Relaxed point defects in NiCo8 (I4/mmm)

Each is one defect in a periodic cell, named by the atoms that it adds and removes. Nearby atoms may have rearranged, and its site needn't be the most stable one. Unless it was free, the lattice is the bulk crystal's, which may come from another functional.

Cu in place of one Co atom (Co63CuNi8, net moment 122.7 μB), relaxed in r2SCAN:
72
Lattice="7.4527 0 -7.0129 0 -7.4527 -7.0129 -7.4527 0 -7.0129" pbc="T T T"
Co 2.48 -7.451 -17.531
Co -2.481 -7.449 -17.526
Co 0.003 -4.974 -17.531
Co -3.717 -6.214 -15.789
Co -1.234 -6.21 -15.779
Co 1.246 -6.209 -15.778
Co 3.729 -6.204 -15.78
Co -1.236 -3.725 -15.781
Co 1.25 -3.725 -15.78
Co -2.487 -7.446 -14.024
Co 2.484 -7.45 -14.024
Cu -4.953 -4.954 -14.025
Co -2.456 -4.969 -14.024
Co 0.005 -4.97 -14.024
Co 2.49 -4.964 -14.024
Co -2.486 -2.488 -14.024
Co -0.001 -2.482 -14.024
Ni 0 -0.001 -14.024
Co -6.215 -6.217 -12.267
Co -3.717 -6.214 -12.26
Co -1.234 -6.21 -12.27
Co 1.246 -6.209 -12.271
Co 3.729 -6.204 -12.269
Co 6.214 -6.214 -12.271
Ni -3.712 -3.713 -12.26
Co -1.236 -3.725 -12.268
Co 1.25 -3.725 -12.269
Ni 3.731 -3.723 -12.272
Co -1.241 -1.242 -12.273
Co 1.24 -1.241 -12.271
Co 2.48 -7.451 -10.518
Co -2.481 -7.449 -10.523
Co -4.96 -4.961 -10.52
Co -2.477 -4.965 -10.515
Co 0.003 -4.974 -10.518
Co 2.493 -4.961 -10.516
Co 4.975 -4.964 -10.521
Co -4.963 -2.479 -10.515
Co -2.48 -2.482 -10.519
Co 0.005 -2.483 -10.513
Co 2.49 -2.479 -10.521
Co 4.972 -2.482 -10.517
Ni 0.001 0 -10.516
Co -1.239 -6.214 -8.765
Co 1.238 -6.217 -8.769
Ni -3.722 -3.724 -8.765
Co -1.244 -3.726 -8.765
Co 1.241 -3.718 -8.776
Ni 3.741 -3.713 -8.776
Co -6.212 -1.241 -8.765
Co -3.725 -1.245 -8.765
Co -1.241 -1.243 -8.758
Co 1.244 -1.236 -8.766
Co 3.729 -1.238 -8.768
Co 6.212 -1.242 -8.763
Co -2.477 -4.968 -7.012
Co -0.005 -4.978 -7.012
Co -4.966 -2.479 -7.012
Co -2.479 -2.481 -7.012
Co 0.008 -2.489 -7.012
Co 2.485 -2.457 -7.012
Co -4.977 -0.007 -7.012
Ni 0 -0.001 -7.012
Co 4.973 -0.003 -7.012
Co -1.244 -3.726 -5.258
Co -3.725 -1.245 -5.258
Co -1.241 -1.243 -5.265
Co 1.244 -1.236 -5.257
Co 3.729 -1.238 -5.255
Co 1.241 -3.718 -5.247
Co 0.005 -2.483 -3.51
Ni 0.001 0 -3.507

Cu in place of one Ni atom (Co64CuNi7, net moment 123.8 μB), relaxed in r2SCAN:
72
Lattice="7.4527 0 -7.0129 0 -7.4527 -7.0129 -7.4527 0 -7.0129" pbc="T T T"
Co 0 -4.97 -17.53
Co -3.723 -6.207 -15.781
Co -1.241 -6.211 -15.778
Co 1.241 -6.211 -15.778
Co 3.723 -6.207 -15.781
Co -1.246 -3.729 -15.781
Co 1.246 -3.729 -15.781
Co -2.486 -4.967 -14.026
Co 0 -4.97 -14.026
Co 2.486 -4.967 -14.026
Co 0 -2.503 -14.026
Co -6.204 -6.204 -12.257
Co -3.723 -6.207 -12.27
Co -1.241 -6.211 -12.274
Co 1.241 -6.211 -12.274
Co 3.723 -6.207 -12.27
Co 6.204 -6.204 -12.257
Ni -3.726 -3.726 -12.277
Co -1.246 -3.729 -12.27
Co 1.246 -3.729 -12.27
Ni 3.726 -3.726 -12.277
Co -1.249 -1.249 -12.257
Co 1.249 -1.249 -12.257
Co -4.967 -4.967 -10.52
Co -2.486 -4.967 -10.518
Co 0 -4.97 -10.521
Co 2.486 -4.967 -10.518
Co 4.967 -4.967 -10.52
Co -4.967 -2.486 -10.518
Co -2.486 -2.486 -10.52
Co 0 -2.483 -10.517
Co 2.486 -2.486 -10.52
Co 4.967 -2.486 -10.518
Co -2.483 0 -10.517
Ni 0 0 -10.519
Co 2.483 0 -10.517
Co -1.249 -6.204 -8.781
Co 1.249 -6.204 -8.781
Ni -3.726 -3.726 -8.762
Co -1.246 -3.723 -8.768
Co 1.246 -3.723 -8.768
Ni 3.726 -3.726 -8.762
Co -6.204 -1.249 -8.781
Co -3.723 -1.246 -8.768
Co -1.241 -1.241 -8.765
Co 1.241 -1.241 -8.765
Co 3.723 -1.246 -8.768
Co 6.204 -1.249 -8.781
Co -2.479 -4.974 -7.013
Co 0 -4.95 -7.013
Co 2.479 -4.974 -7.013
Co -4.974 -2.479 -7.013
Co -2.486 -2.486 -7.013
Co 0 -2.483 -7.013
Co 2.486 -2.486 -7.013
Co 4.974 -2.479 -7.013
Co -4.95 0 -7.013
Co -2.483 0 -7.013
Ni 0 0 -7.013
Co 2.483 0 -7.013
Co 4.95 0 -7.013
Co -1.246 -3.723 -5.257
Co 1.246 -3.723 -5.257
Co -3.723 -1.246 -5.257
Co -1.241 -1.241 -5.261
Co 1.241 -1.241 -5.261
Co 3.723 -1.246 -5.257
Co 0 -2.483 -3.508
Co -2.483 0 -3.508
Ni 0 0 -3.507
Co 2.483 0 -3.508
Cu 0 0 0
